Relaxed point defects in Co6Al19 (C2/m)

Each is one defect in a periodic cell, named by the atoms that it adds and removes. Nearby atoms may have rearranged, and its site needn't be the most stable one. Unless it was free, the lattice is the bulk crystal's, which may come from another functional.

One interstitial Ar atom (Al76ArCo24), relaxed in r2SCAN with the lattice free:
101
Lattice="-7.5476 4.0635 -0.0366 3.8348 -8.1402 -11.6433 -7.559 -12.2115 -0.0442" pbc="T T T"
Co -2.374 -16.249 -11.469
Co -5.183 -12.19 -11.531
Co -2.304 -8.185 -11.499
Co 2.426 -8.164 -11.496
Al -7.554 -12.178 -11.222
Al 0.056 -8.188 -11.15
Al -6.151 -9.861 -10.467
Al -6.123 -18.197 -10.394
Al -8.959 -14.351 -10.389
Al -6.16 -14.373 -10.395
Al -1.389 -13.928 -10.394
Al -1.368 -10.49 -10.397
Al 1.432 -10.505 -10.427
Al -1.372 -6.014 -10.355
Al -4.09 -8.152 -9.774
Al -4.26 -16.291 -9.673
Al -3.384 -12.193 -9.697
Al -3.227 -4.086 -9.639
Al -5.822 -12.074 -9.183
Al -5.692 -4.226 -9.178
Al -9.343 -12.064 -9.079
Al -1.686 -8.29 -9.037
Al -7.48 -8.14 -8.562
Ar -7.551 -16.286 -8.512
Co -7.579 -13.414 -8.419
Co -7.546 -10.432 -8.434
Co 0.084 -9.913 -8.412
Co 0.076 -6.951 -8.4
Al -9.913 -14.354 -7.849
Al -5.19 -14.286 -7.817
Al -2.349 -10.46 -7.763
Al -5.152 -9.889 -7.835
Al -9.917 -9.844 -7.811
Al -5.108 -6.445 -7.827
Al -2.32 -6.043 -7.785
Al -5.143 -1.986 -7.804
Co -11.279 -12.177 -7.351
Co -3.553 -8.202 -7.415
Co -3.865 -4.11 -7.255
Co -3.966 -12.175 -7.214
Al -6.45 -12.036 -6.754
Al -6.348 -4.267 -6.74
Al -9.066 -12.109 -6.342
Al -1.433 -8.265 -6.307
Al -7.518 -6.626 -6.156
Al -7.614 -14.357 -6.149
Al -7.563 -9.664 -6.136
Al 0.001 -6.019 -6.128
Al -2.021 -4.147 -5.762
Al 1.866 -4.06 -5.839
Al -11.222 -10.438 -5.63
Al -3.792 -9.74 -5.595
Al -3.744 -6.62 -5.6
Al -3.618 -1.736 -5.587
Al -9.781 -8.067 -5.548
Al -4.806 -12.183 -4.862
Al -4.605 -4.116 -4.901
Co -7.364 -12.217 -4.503
Co -7.313 -4.069 -4.492
Co -0.103 -4.077 -4.448
Co -7.796 -8.137 -4.319
Al -8.99 -10.399 -3.969
Al -1.436 -6.383 -3.96
Al -8.964 -5.882 -3.97
Al -6.234 -9.983 -3.869
Al -6.182 -6.327 -3.933
Al -6.188 -1.912 -3.891
Al -1.441 -1.775 -3.921
Al -6.235 -14.363 -3.839
Al -3.962 0.005 -3.363
Co -11.386 -9.964 -3.306
Co -11.408 -6.317 -3.335
Co -3.835 -5.943 -3.311
Co -3.818 -2.242 -3.27
Al -3.878 -8.162 -3.224
Al -2.292 -4.086 -2.854
Al -9.863 -8.14 -2.737
Al -5.385 -4.096 -2.557
Al -12.842 -8.138 -2.468
Al -7.863 -12.206 -2.082
Al -7.911 -4.094 -2.086
Al -7.309 0 -2.07
Al -7.349 -8.139 -1.995
Al -9.955 -10.456 -1.367
Al -9.966 -5.851 -1.367
Al -9.946 -2.284 -1.403
Al -2.365 -1.794 -1.358
Al -5.21 -9.84 -1.296
Al -5.208 -6.412 -1.316
Al -5.169 -1.731 -1.329
Al -5.167 1.676 -1.311
Al -3.795 -4.058 -0.415
Co -6.144 -4.074 -0.252
Co -9.016 -0.024 -0.305
Al -11.357 -8.159 -0.205
Co -13.672 -8.15 -0.223
Co -9.064 -8.127 -0.213
Al -7.594 -10.178 -0.056
Al -7.574 -2.048 -0.105
Al -7.552 2.016 -0.092
Al -7.608 -6.091 -0.047
